Relaxed structures from a DFT study of P on O's site in HfZrO4 (P-1)

They can include metastable forms and reference structures, such as a clean host or a free molecule. Learned potentials proposed many of the starting structures, and made any amorphous part.

A periodic cell (Hf12O47PZr12, charge +2, atomic moments summing to 0.7 μB), relaxed in r2SCAN:
72
Lattice="-6.0065 5.1987 -5.2178 -6.0416 -5.2094 -5.2139 -3.3502 0.0228 10.493" pbc="T T T"
O -8.393 -0.83 -6.859
Zr -10.277 0.169 -6.715
O -8.899 1.673 -5.919
O -10.944 -1.328 -5.263
O -6.191 1.338 -5.197
O -6.259 -3.995 -5.138
O -11.363 1.268 -5.07
Zr -7.802 0.027 -4.882
O -8.093 -1.9 -4.373
O -8.053 3.462 -4.383
Hf -9.827 -2.837 -4.07
Hf -9.826 2.446 -4.078
Zr -12.014 -0.25 -3.651
O -8.747 0.895 -3.338
P -6.374 -0.31 -2.764
O -10.4 -1.355 -2.657
O -5.311 3.751 -2.686
O -5.78 -3.626 -2.521
O -5.848 1.247 -2.376
O -10.983 1.368 -2.438
O -2.492 -0.916 -1.799
O -12.718 -0.898 -1.733
O -7.544 4.397 -1.71
O -7.454 -0.753 -1.609
Zr -14.446 0.164 -1.49
Zr -9.421 0.247 -1.444
Zr -4.099 0.228 -1.393
Hf -6.466 2.817 -0.992
Hf -6.462 -2.496 -0.915
O -8.213 -3.418 -0.788
O -8.199 1.763 -0.774
O -3.034 1.778 -0.811
O -9.986 -1.27 -0.056
O -4.853 -1.318 -0.107
O -10.508 1.27 0.16
O -5.336 1.253 0.174
O -12.305 -1.767 0.914
O -7.172 -1.797 0.93
O -7.196 3.437 0.874
Hf -8.929 -2.834 1.15
Hf -8.918 2.379 1.131
Zr -0.88 -0.242 1.547
Zr -11.129 -0.209 1.581
Zr -6.01 -0.213 1.56
O -7.748 -4.363 1.819
O -7.746 0.846 1.817
O -2.636 0.802 1.797
O -12.881 0.856 1.864
O -9.568 -1.399 2.529
O -4.407 -1.346 2.546
O -9.535 3.851 2.536
O -10.057 -3.91 2.748
O -10.041 1.353 2.762
O -4.91 1.353 2.78
O -6.697 -0.865 3.483
Zr -8.403 0.206 3.739
Zr -3.332 0.208 3.743
Hf -10.625 -2.518 4.158
Hf -5.562 -2.381 4.184
Hf -5.505 2.801 4.195
Hf -10.593 2.872 4.166
O -7.282 -3.486 4.47
O -7.213 1.728 4.477
O -9.152 -1.306 5.076
O -4.014 -1.288 5.16
O -9.062 3.941 5.172
O -4.451 1.27 5.38
O -6.375 -1.719 6.081
Hf -8.036 -2.844 6.256
Hf -7.974 2.384 6.337
Zr -5.135 -0.218 6.76
O -6.895 0.846 7.114

A periodic cell (Hf12O47PZr12, charge +5), relaxed in r2SCAN:
72
Lattice="-6.0065 5.1987 -5.2178 -6.0416 -5.2094 -5.2139 -3.3502 0.0228 10.493" pbc="T T T"
O -8.524 -0.714 -6.907
Zr -10.371 0.111 -6.821
O -9.138 2.061 -6.572
Hf -7.412 -2.341 -6.305
O -10.987 -1.267 -5.304
O -6.387 -4.004 -5.218
O -11.283 1.305 -5.156
O -6.246 1.278 -5.133
O -8.089 3.367 -4.494
O -8.123 -1.768 -4.405
Hf -9.868 -2.764 -4.081
Hf -9.885 2.495 -4.104
Zr -7.071 -0.134 -3.766
Zr -12.06 -0.216 -3.689
O -8.743 0.865 -3.572
O -10.446 -1.328 -2.683
O -5.382 3.853 -2.685
O -5.942 -3.737 -2.565
O -10.93 1.365 -2.492
O -5.864 1.362 -2.499
P -3.532 -1.954 -2.328
O -7.405 -0.85 -1.86
O -12.746 -0.831 -1.75
O -7.707 4.337 -1.81
O -2.57 -0.846 -1.709
Zr -14.477 0.213 -1.54
Zr -9.374 0.193 -1.487
Zr -4.375 0.444 -1.399
Hf -6.566 -2.466 -0.957
Hf -6.554 2.854 -1.046
O -3.125 1.853 -0.861
O -8.251 -3.449 -0.76
O -8.24 1.737 -0.794
O -9.998 -1.236 -0.055
O -4.914 -1.213 -0.126
O -10.548 1.285 0.127
O -5.442 1.355 0.167
O -7.287 3.514 0.822
O -7.212 -1.751 0.893
O -12.266 -1.823 0.955
Hf -8.967 2.393 1.125
Hf -8.973 -2.755 1.162
Zr -1.014 -0.25 1.513
Zr -11.181 -0.172 1.577
Zr -6.063 -0.158 1.572
O -13.066 0.69 1.708
O -7.777 -4.293 1.82
O -2.722 0.836 1.75
O -7.78 0.871 1.845
O -4.465 -1.356 2.516
O -9.598 -1.337 2.624
O -9.591 3.904 2.582
O -10.137 -3.826 2.731
O -10.036 1.384 2.76
O -4.964 1.387 2.768
O -6.7 -0.842 3.59
Zr -3.412 0.24 3.722
Zr -8.433 0.202 3.77
Hf -5.534 -2.452 4.094
Hf -10.408 2.799 4.235
Hf -5.574 2.841 4.18
O -7.313 -3.398 4.451
O -7.315 1.81 4.465
O -4.176 -1.256 5.176
O -9.042 3.95 5.197
O -9.107 -1.283 5.323
O -4.482 1.326 5.353
Hf -8.242 -3.001 6.189
Hf -7.977 2.416 6.379
O -6.258 -1.998 6.699
Zr -5.079 -0.034 6.758
O -6.953 0.752 7.056

A periodic cell (Hf12O47PZr12, charge +4, atomic moments summing to 0.6 μB), relaxed in r2SCAN:
72
Lattice="-6.0065 5.1987 -5.2178 -6.0416 -5.2094 -5.2139 -3.3502 0.0228 10.493" pbc="T T T"
O -8.448 -0.821 -6.809
Zr -10.353 0.2 -6.82
O -8.921 1.542 -5.888
O -10.876 -1.256 -5.274
O -6.196 1.313 -5.154
O -6.261 -4.005 -5.142
O -11.35 1.252 -5.094
Zr -7.752 0.01 -4.925
O -8.078 3.442 -4.421
O -8.071 -1.86 -4.334
Hf -9.826 2.431 -4.077
Hf -9.822 -2.824 -4.046
Zr -12.017 -0.247 -3.629
O -8.69 0.849 -3.365
P -6.397 -0.218 -2.687
O -5.303 3.802 -2.696
O -10.393 -1.35 -2.644
O -5.738 -3.572 -2.511
O -10.947 1.362 -2.452
O -5.902 1.277 -2.357
O -2.511 -0.964 -1.802
O -12.717 -0.903 -1.732
O -7.54 4.412 -1.725
O -7.407 -0.733 -1.585
Zr -14.444 0.148 -1.499
Zr -9.428 0.252 -1.429
Zr -4.036 0.254 -1.36
Hf -6.471 2.859 -0.962
O -8.249 -3.427 -0.778
Hf -6.503 -2.553 -0.846
O -8.194 1.777 -0.788
O -3.001 1.785 -0.775
O -9.977 -1.264 -0.05
O -4.863 -1.326 -0.14
O -10.506 1.27 0.163
O -5.313 1.28 0.165
O -12.29 -1.765 0.923
O -7.185 -1.806 0.941
O -7.177 3.44 0.879
Hf -8.913 2.379 1.131
Hf -8.957 -2.844 1.166
Zr -0.932 -0.259 1.511
Zr -6.004 -0.202 1.541
Zr -11.107 -0.21 1.578
O -7.746 -4.364 1.818
O -12.89 0.838 1.846
O -7.747 0.84 1.805
O -2.638 0.81 1.794
O -9.6 -1.407 2.541
O -4.404 -1.349 2.526
O -9.55 3.842 2.53
O -10.066 -3.925 2.75
O -10.036 1.338 2.781
O -4.912 1.355 2.774
O -6.684 -0.861 3.47
Zr -8.373 0.203 3.734
Zr -3.356 0.195 3.742
Hf -10.608 -2.53 4.153
Hf -5.557 -2.38 4.168
Hf -5.497 2.801 4.194
Hf -10.586 2.86 4.15
O -7.277 -3.493 4.446
O -7.222 1.736 4.483
O -9.166 -1.297 5.077
O -4.018 -1.294 5.154
O -9.083 3.911 5.153
O -4.475 1.263 5.384
O -6.388 -1.711 6.062
Hf -8.024 -2.853 6.21
Hf -7.95 2.407 6.321
Zr -5.141 -0.226 6.75
O -6.924 0.848 7.154

A periodic cell (Hf12O47PZr12, charge -1), relaxed in r2SCAN:
72
Lattice="-6.0065 5.1987 -5.2178 -6.0416 -5.2094 -5.2139 -3.3502 0.0228 10.493" pbc="T T T"
O -8.541 -0.902 -7.031
Zr -10.26 0.225 -6.685
Hf -7.338 -2.375 -6.318
Hf -7.399 2.812 -6.282
O -8.981 1.608 -5.915
O -10.918 -1.263 -5.308
O -6.285 -3.939 -5.099
O -6.239 1.247 -5.138
O -11.382 1.225 -5.019
O -8.11 -1.752 -4.425
O -7.992 3.345 -4.287
Hf -9.849 -2.826 -4.125
Hf -9.774 2.256 -3.94
Zr -6.902 -0.26 -3.732
Zr -12.061 -0.243 -3.663
O -8.632 0.741 -3.35
O -5.382 -1.362 -2.83
O -10.476 -1.395 -2.687
O -5.302 3.865 -2.72
O -5.87 1.417 -2.563
O -5.832 -3.861 -2.461
O -10.951 1.287 -2.394
O -7.662 -0.927 -1.786
O -2.444 -0.825 -1.84
O -12.778 -0.87 -1.746
Zr -4.211 0.458 -1.678
O -7.619 4.372 -1.747
Zr -14.511 0.225 -1.472
Zr -9.347 0.179 -1.433
Hf -6.516 -2.401 -1.084
Hf -6.47 2.837 -1.063
O -8.202 1.763 -0.8
O -3.028 1.808 -0.816
O -8.217 -3.501 -0.731
O -10.048 -1.287 -0.064
P -4.62 -1.197 -0.1
O -5.426 1.439 0.12
O -10.501 1.284 0.182
O -12.387 -1.693 0.823
O -7.232 3.489 0.829
O -7.274 -1.727 0.851
Hf -8.942 -2.813 1.127
Hf -8.943 2.41 1.135
Zr -0.91 -0.225 1.544
Zr -11.182 -0.206 1.573
Zr -6.055 -0.186 1.607
O -7.818 0.877 1.806
O -2.618 0.894 1.829
O -7.771 -4.315 1.852
O -12.881 0.921 1.887
O -9.591 -1.326 2.531
O -9.519 3.865 2.537
O -4.431 -1.425 2.67
O -10.08 -3.824 2.767
O -4.938 1.342 2.754
O -10.099 1.393 2.781
O -6.772 -0.872 3.503
Zr -8.502 0.25 3.738
Zr -3.365 0.213 3.744
Hf -5.584 -2.394 4.207
Hf -5.569 2.824 4.165
O -7.314 1.801 4.386
O -7.307 -3.468 4.468
O -9.136 -1.274 5.112
O -9.143 3.947 5.144
O -4.009 -1.264 5.188
O -4.498 1.292 5.358
O -6.331 -1.739 6.083
Hf -8.081 2.458 6.284
Hf -8.063 -2.81 6.359
Zr -5.117 -0.218 6.763
O -6.851 0.933 6.908

A periodic cell (Hf12O47PZr12, charge +1), relaxed in r2SCAN:
72
Lattice="-6.0065 5.1987 -5.2178 -6.0416 -5.2094 -5.2139 -3.3502 0.0228 10.493" pbc="T T T"
O -8.483 -0.834 -7.011
Zr -10.228 0.185 -6.697
Hf -7.404 2.782 -6.389
Hf -7.354 -2.387 -6.311
O -9.086 1.724 -5.921
O -10.958 -1.298 -5.323
O -6.326 1.275 -5.156
O -6.282 -3.917 -5.09
O -11.41 1.275 -5.051
O -8.159 -1.74 -4.441
Hf -9.93 2.18 -3.962
Zr -12.083 -0.309 -3.663
Zr -6.94 -0.274 -3.724
O -8.625 0.852 -3.362
O -10.494 -1.458 -2.716
O -5.34 -1.352 -2.675
O -5.3 3.88 -2.733
O -5.872 1.418 -2.629
O -5.811 -3.863 -2.457
O -10.994 1.205 -2.415
O -2.504 -0.901 -1.931
O -12.81 -0.918 -1.767
O -7.655 -0.937 -1.794
Zr -4.225 0.366 -1.792
O -7.664 4.275 -1.83
Zr -14.523 0.206 -1.464
Zr -9.368 0.16 -1.447
Hf -6.524 -2.433 -1.073
Hf -6.478 2.783 -1.086
O -3.091 1.883 -0.942
O -8.214 1.711 -0.791
O -8.147 -3.515 -0.717
O -10.017 -1.305 -0.065
O -5.505 1.259 0.012
O -10.509 1.26 0.163
P -3.89 -0.591 0.383
O -7.099 -1.758 0.808
O -12.401 -1.677 0.8
O -2.472 -1.462 0.765
O -7.243 3.454 0.793
Hf -3.813 2.269 1.021
Hf -8.931 2.373 1.117
Hf -8.908 -2.817 1.15
Zr -11.175 -0.224 1.555
Zr -0.844 -0.132 1.593
Zr -6.038 -0.224 1.703
O -7.768 -4.328 1.864
O -12.883 0.904 1.883
O -7.78 0.875 1.851
O -2.45 1.066 1.969
O -9.557 -1.347 2.537
O -9.523 3.843 2.545
O -4.482 -1.542 2.714
O -10.106 1.38 2.746
O -10.071 -3.843 2.773
O -4.919 1.292 2.78
O -6.789 -0.885 3.54
Zr -8.518 0.243 3.759
Zr -3.339 0.207 3.76
Hf -5.597 -2.438 4.239
Hf -5.56 2.807 4.16
O -7.332 1.793 4.4
O -7.323 -3.494 4.489
O -9.138 -1.259 5.188
O -4.001 -1.27 5.188
O -9.309 3.923 5.192
O -4.423 1.309 5.362
O -6.329 -1.742 6.08
Hf -8.088 2.458 6.265
Hf -8.036 -2.798 6.37
Zr -5.083 -0.217 6.739
O -6.813 0.959 6.881

A periodic cell (Hf12O47PZr12, charge +3), relaxed in r2SCAN:
72
Lattice="-6.0065 5.1987 -5.2178 -6.0416 -5.2094 -5.2139 -3.3502 0.0228 10.493" pbc="T T T"
O -8.488 -0.858 -6.934
Zr -10.19 0.241 -6.735
Hf -7.318 -2.403 -6.282
Hf -7.342 2.828 -6.322
O -9.089 1.783 -5.954
O -10.901 -1.242 -5.283
O -6.245 -3.916 -5.112
O -6.231 1.356 -5.126
O -11.386 1.374 -4.961
O -8.107 3.542 -4.412
Hf -9.891 -2.8 -4.164
O -7.999 -1.818 -4.179
Hf -9.681 2.376 -3.993
Zr -6.836 -0.056 -3.731
Zr -6.806 4.938 -3.724
Zr -12.054 -0.235 -3.596
O -8.634 0.846 -3.403
O -5.369 -1.325 -2.826
O -10.422 -1.372 -2.664
O -5.275 3.867 -2.719
O -5.78 -3.917 -2.575
O -5.815 1.413 -2.509
O -10.914 1.375 -2.418
Hf -7.292 -2.619 -2.241
O -2.567 -0.893 -1.798
O -7.593 4.361 -1.767
O -12.738 -0.842 -1.72
O -7.614 -0.722 -1.734
Zr -4.229 0.255 -1.607
Zr -14.485 0.241 -1.462
Zr -9.359 0.245 -1.43
Hf -6.47 2.851 -1.059
O -8.326 -3.409 -0.751
O -8.193 1.824 -0.79
O -3.022 1.757 -0.761
P -5.962 -2.287 -0.128
O -9.982 -1.267 -0.032
O -5.302 1.14 0.104
O -10.481 1.303 0.188
O -12.307 -1.697 0.869
O -7.133 3.412 0.884
O -7.06 -1.875 1.009
Hf -8.915 2.417 1.141
Hf -9.001 -2.829 1.17
Zr -11.102 -0.185 1.59
Zr -6.023 -0.113 1.682
O -7.796 -4.36 1.809
O -7.782 0.832 1.806
O -12.821 0.921 1.882
O -2.45 1.086 1.971
O -4.386 -1.3 2.509
O -9.535 -1.35 2.56
O -9.566 3.881 2.56
O -4.89 1.368 2.73
O -10.085 -3.821 2.786
O -10.044 1.39 2.792
O -6.689 -0.798 3.545
Zr -3.367 0.178 3.781
Zr -8.466 0.258 3.776
Hf -5.555 -2.38 4.19
Hf -5.525 2.846 4.2
O -7.285 -3.415 4.436
O -7.252 1.79 4.448
O -9.158 -1.207 5.141
O -3.973 -1.269 5.171
O -9.106 3.955 5.152
O -4.501 1.281 5.392
O -6.288 -1.714 6.078
Hf -7.97 -2.776 6.329
Hf -7.977 2.474 6.333
Zr -5.12 -0.206 6.79
O -6.85 0.938 7.091

A periodic cell (Hf12O47PZr12, atomic moments summing to 0.7 μB), relaxed in r2SCAN:
72
Lattice="-6.0065 5.1987 -5.2178 -6.0416 -5.2094 -5.2139 -3.3502 0.0228 10.493" pbc="T T T"
O -8.519 -0.863 -6.998
Zr -10.265 0.219 -6.688
Hf -7.321 -2.365 -6.307
Hf -7.39 2.821 -6.294
O -9.039 1.693 -5.937
O -10.928 -1.28 -5.305
O -6.278 -3.932 -5.102
O -6.257 1.252 -5.141
O -11.37 1.24 -5.021
O -8.087 -1.771 -4.394
O -7.967 3.325 -4.276
Hf -9.843 -2.817 -4.119
Hf -9.743 2.231 -3.916
Zr -6.881 -0.266 -3.712
Zr -12.063 -0.241 -3.664
O -8.626 0.71 -3.361
O -5.343 -1.366 -2.786
O -10.469 -1.392 -2.682
O -5.301 3.876 -2.72
O -5.867 1.431 -2.572
O -5.843 -3.863 -2.463
O -10.937 1.289 -2.39
O -12.777 -0.86 -1.752
O -7.633 -0.91 -1.761
O -2.475 -0.827 -1.849
Zr -4.19 0.52 -1.712
O -7.625 4.371 -1.747
Zr -14.511 0.235 -1.483
Zr -9.349 0.167 -1.427
Hf -6.54 -2.427 -1.092
Hf -6.483 2.84 -1.065
O -8.235 -3.484 -0.752
O -8.206 1.762 -0.806
O -3.029 1.847 -0.826
P -4.525 -1.212 -0.153
O -10.038 -1.289 -0.055
O -5.403 1.359 0.107
O -10.504 1.282 0.18
O -12.387 -1.682 0.824
O -7.232 -1.741 0.849
O -7.221 3.468 0.832
Hf -8.952 -2.811 1.129
Hf -8.954 2.419 1.125
Zr -0.91 -0.22 1.536
Zr -11.181 -0.201 1.577
Zr -6.105 -0.178 1.61
O -7.774 -4.316 1.833
O -7.815 0.877 1.807
O -2.638 0.873 1.808
O -12.884 0.919 1.889
O -9.576 -1.321 2.539
O -9.537 3.877 2.524
O -4.466 -1.407 2.594
O -4.954 1.347 2.743
O -10.083 -3.813 2.762
O -10.092 1.404 2.778
O -6.767 -0.844 3.497
Zr -3.375 0.218 3.727
Zr -8.514 0.26 3.753
Hf -5.591 -2.393 4.192
Hf -5.573 2.829 4.165
O -7.325 1.816 4.379
O -7.309 -3.455 4.458
O -9.122 -1.262 5.136
O -9.144 3.958 5.13
O -4.01 -1.27 5.153
O -4.495 1.291 5.351
O -6.326 -1.736 6.07
Hf -8.088 2.48 6.268
Hf -8.053 -2.808 6.361
Zr -5.12 -0.217 6.745
O -6.846 0.954 6.888

A periodic cell (Hf12O47PZr12, charge +2, atomic moments summing to 0.7 μB), relaxed in r2SCAN:
72
Lattice="-6.0065 5.1987 -5.2178 -6.0416 -5.2094 -5.2139 -3.3502 0.0228 10.493" pbc="T T T"
O -8.478 -0.865 -6.905
Zr -10.222 0.22 -6.683
Hf -7.308 -2.411 -6.282
Hf -7.358 2.836 -6.319
O -9.073 1.794 -6.005
O -10.894 -1.379 -5.322
O -6.238 -3.93 -5.11
O -6.233 1.354 -5.12
O -11.201 1.063 -4.963
O -8.147 3.543 -4.428
Hf -9.879 -2.799 -4.158
O -7.981 -1.841 -4.171
Hf -9.771 2.335 -4.055
Zr -6.855 -0.065 -3.732
Zr -6.827 4.914 -3.728
Zr -12.042 -0.249 -3.643
O -8.628 0.873 -3.409
O -5.369 -1.339 -2.833
O -10.428 -1.359 -2.678
O -5.292 3.848 -2.723
O -5.777 -3.938 -2.576
O -5.823 1.387 -2.494
O -10.931 1.393 -2.416
Hf -7.263 -2.639 -2.226
O -2.568 -0.876 -1.798
O -7.667 -0.737 -1.78
O -7.602 4.342 -1.771
O -12.732 -0.836 -1.694
Zr -4.247 0.254 -1.567
Zr -14.473 0.238 -1.466
Zr -9.386 0.259 -1.449
Hf -6.476 2.827 -1.058
Hf -11.567 -2.35 -1.004
O -8.196 1.791 -0.769
O -8.298 -3.417 -0.742
O -2.994 1.72 -0.744
P -5.914 -1.906 -0.199
O -9.985 -1.258 -0.037
O -5.3 1.206 0.129
O -10.5 1.305 0.19
O -12.302 -1.713 0.893
O -7.169 3.43 0.864
O -7.057 -1.798 1.003
Hf -8.937 2.42 1.139
Hf -8.962 -2.82 1.164
Zr -11.115 -0.183 1.606
Zr -6.023 -0.062 1.683
O -7.781 -4.345 1.817
O -7.785 0.875 1.833
O -12.826 0.908 1.885
O -2.437 1.076 1.985
O -4.401 -1.29 2.495
O -9.524 -1.343 2.556
O -9.573 3.89 2.556
O -10.075 -3.813 2.781
O -10.051 1.393 2.794
O -4.87 1.39 2.751
O -6.7 -0.783 3.555
Zr -3.361 0.174 3.782
Zr -8.473 0.262 3.784
Hf -5.566 -2.362 4.177
O -7.291 -3.404 4.437
O -7.247 1.789 4.462
O -9.159 -1.209 5.14
O -3.984 -1.267 5.164
O -9.106 3.949 5.153
O -4.484 1.289 5.401
O -6.288 -1.714 6.085
Hf -7.963 -2.796 6.339
Hf -7.979 2.464 6.341
Zr -5.132 -0.192 6.795
O -6.866 0.929 7.099

A periodic cell (Hf12O47PZr12, charge +5), relaxed in r2SCAN:
72
Lattice="-6.0065 5.1987 -5.2178 -6.0416 -5.2094 -5.2139 -3.3502 0.0228 10.493" pbc="T T T"
O -8.465 -0.851 -6.936
Zr -10.197 0.17 -6.708
Hf -7.339 -2.419 -6.255
O -9.089 1.772 -5.982
O -10.969 -1.296 -5.289
O -6.292 -3.955 -5.072
O -11.396 1.279 -5.098
O -6.311 1.27 -5.124
O -8.213 3.588 -4.438
O -8.086 -1.839 -4.301
Hf -9.91 -2.658 -4.156
Hf -4.7 -2.818 -4.057
Hf -9.827 2.049 -4.082
Zr -12.163 -0.246 -3.654
Zr -6.874 -0.266 -3.638
Zr -6.621 4.991 -3.625
O -8.637 0.749 -3.393
O -10.522 -1.306 -2.679
O -5.246 3.819 -2.686
O -5.857 -3.891 -2.477
O -5.3 -1.385 -2.511
O -5.861 1.376 -2.542
O -10.941 1.449 -2.44
O -7.656 4.329 -1.863
O -12.824 -0.875 -1.757
O -7.667 -0.897 -1.752
O -2.488 -0.846 -1.803
Zr -4.207 0.352 -1.644
Zr -14.557 0.214 -1.466
Zr -9.396 0.181 -1.427
Hf -6.614 -2.469 -1.107
Hf -6.521 2.797 -1.076
O -8.255 -3.485 -0.834
O -8.215 1.728 -0.786
O -3.09 1.843 -0.834
O -10.01 -1.293 -0.035
O -5.409 1.211 0.1
O -10.55 1.258 0.168
P -3.351 -0.488 0.742
O -12.362 -1.729 0.841
O -7.015 -1.721 0.751
O -7.271 3.479 0.792
Hf -9.013 2.422 1.081
Hf -8.964 -2.779 1.169
Zr -11.168 -0.233 1.59
Zr -6.26 -0.034 1.605
O -2.684 0.699 1.561
O -7.782 -4.261 1.854
O -4.284 -1.169 1.908
O -12.924 0.841 1.88
O -7.899 0.923 1.871
O -9.571 3.871 2.497
O -9.517 -1.345 2.587
O -4.849 1.369 2.734
O -10.099 -3.821 2.778
O -10.111 1.369 2.77
O -6.639 -0.849 3.459
Zr -8.545 0.229 3.825
Zr -3.389 0.218 3.802
Hf -10.684 2.807 4.091
Hf -5.58 2.841 4.186
Hf -5.726 -2.485 4.279
O -7.287 1.732 4.434
O -7.389 -3.472 4.529
O -4.071 -1.292 5.022
O -9.177 3.907 5.177
O -9.112 -1.27 5.266
O -4.442 1.296 5.392
O -6.328 -1.771 6.146
Hf -8.036 2.404 6.298
Zr -5.139 -0.19 6.76
O -6.861 0.906 7.005

A periodic cell (Hf12O47PZr12, charge +4, atomic moments summing to 0.5 μB), relaxed in r2SCAN:
72
Lattice="-6.0065 5.1987 -5.2178 -6.0416 -5.2094 -5.2139 -3.3502 0.0228 10.493" pbc="T T T"
O -8.468 -0.847 -6.957
Zr -10.2 0.174 -6.712
Hf -7.363 -2.42 -6.272
O -9.059 1.728 -5.976
O -10.969 -1.289 -5.29
O -6.294 -3.955 -5.077
O -11.409 1.261 -5.098
O -6.296 1.269 -5.123
O -8.223 3.597 -4.435
O -8.093 -1.818 -4.315
Hf -9.906 -2.668 -4.161
Hf -9.866 2.097 -4.105
Zr -6.884 -0.251 -3.661
Zr -12.163 -0.246 -3.658
Zr -6.629 4.992 -3.621
O -8.645 0.794 -3.4
O -10.518 -1.294 -2.69
O -5.242 3.815 -2.69
O -5.332 -1.389 -2.61
O -5.849 -3.884 -2.475
O -5.864 1.366 -2.521
O -10.955 1.463 -2.448
O -12.822 -0.88 -1.752
O -2.506 -0.879 -1.789
O -7.631 4.332 -1.847
O -7.652 -0.871 -1.743
Zr -4.237 0.276 -1.569
Zr -14.558 0.208 -1.466
Zr -9.393 0.195 -1.447
Hf -6.548 -2.417 -1.096
Hf -6.508 2.795 -1.077
O -8.219 -3.471 -0.826
O -8.214 1.735 -0.783
O -3.11 1.864 -0.847
O -10.02 -1.289 -0.056
O -5.424 1.252 0.122
O -10.544 1.26 0.162
O -7.113 -1.748 0.792
P -3.371 -0.477 0.761
O -7.269 3.478 0.799
O -12.356 -1.745 0.852
Hf -9.002 2.418 1.085
Hf -8.959 -2.786 1.15
Zr -11.17 -0.236 1.578
Zr -6.236 -0.088 1.553
O -2.662 0.714 1.604
O -7.8 -4.286 1.854
O -12.926 0.844 1.866
O -7.86 0.918 1.857
O -4.237 -1.132 2.026
O -9.58 3.865 2.508
O -9.531 -1.349 2.566
O -4.844 1.387 2.738
O -10.11 -3.834 2.784
O -10.091 1.365 2.765
O -6.637 -0.852 3.444
Zr -8.521 0.219 3.803
Zr -3.367 0.237 3.805
Hf -10.68 2.794 4.103
Hf -5.576 2.833 4.178
Hf -5.715 -2.469 4.275
O -7.281 1.722 4.447
O -7.381 -3.47 4.508
O -4.064 -1.287 5.036
O -9.122 -1.271 5.224
O -9.177 3.901 5.187
O -4.452 1.293 5.389
O -6.334 -1.77 6.134
Hf -8.022 2.378 6.325
Hf -8.063 -2.795 6.413
Zr -5.155 -0.188 6.772
O -6.88 0.871 7.036

A periodic cell (Hf12O47PZr12, charge +2, atomic moments summing to 0.6 μB), relaxed in r2SCAN:
72
Lattice="-6.0065 5.1987 -5.2178 -6.0416 -5.2094 -5.2139 -3.3502 0.0228 10.493" pbc="T T T"
O -8.601 -0.826 -7.119
Zr -10.386 0.115 -6.648
Hf -7.473 -2.39 -6.364
Hf -7.323 2.768 -6.324
O -9.078 1.627 -6.04
O -10.961 -1.311 -5.287
O -6.437 -3.97 -5.164
O -11.421 1.24 -5.096
O -6.234 1.277 -5.088
O -8.133 -1.753 -4.439
O -8.114 3.378 -4.43
Hf -5.062 -2.785 -4.224
Hf -9.846 -2.849 -4.103
Hf -9.851 2.365 -4.133
Zr -6.976 -0.179 -3.706
Zr -12.076 -0.257 -3.646
O -8.695 0.857 -3.407
O -10.48 -1.387 -2.695
O -5.417 -1.355 -2.741
O -5.305 3.85 -2.714
O -5.812 -3.92 -2.558
O -10.986 1.322 -2.454
O -5.838 1.353 -2.491
O -12.791 -0.919 -1.758
O -7.676 -0.903 -1.794
O -7.646 4.271 -1.799
O -2.446 -0.74 -1.692
Zr -14.518 0.185 -1.451
Zr -9.373 0.191 -1.491
Zr -4.25 0.202 -1.51
Hf -6.496 -2.398 -1.079
Hf -6.487 2.766 -1.062
O -3.143 1.815 -0.857
O -8.171 -3.528 -0.782
O -8.194 1.707 -0.76
O -9.997 -1.313 -0.085
O -4.893 -1.322 -0.128
O -5.372 1.245 0.14
O -10.501 1.248 0.181
O -7.21 -1.751 0.8
O -7.232 3.466 0.82
O -12.364 -1.657 0.85
Hf -8.901 -2.851 1.106
Hf -8.888 2.358 1.152
Zr -11.011 -0.306 1.545
Zr -6.002 -0.25 1.537
Zr -0.967 -0.3 1.499
O -2.654 0.837 1.793
O -7.676 0.861 1.846
O -7.753 -4.309 1.894
P -12.21 2.203 2.213
O -9.568 -1.401 2.526
O -4.434 -1.403 2.519
O -9.533 3.838 2.547
O -10.093 -3.854 2.751
O -9.87 1.265 2.815
O -4.929 1.321 2.774
O -6.742 -0.977 3.489
Zr -3.366 0.18 3.738
Zr -8.393 0.222 3.786
Hf -5.577 -2.471 4.151
Hf -5.55 2.808 4.167
O -7.241 1.732 4.498
O -7.314 -3.572 4.639
O -9.216 -1.264 5.118
O -4.116 -1.309 5.172
O -9.113 3.926 5.178
O -4.453 1.278 5.379
O -6.412 -1.848 6.184
Hf -8.028 2.4 6.367
Zr -5.086 -0.139 6.835
O -6.876 0.842 7.033
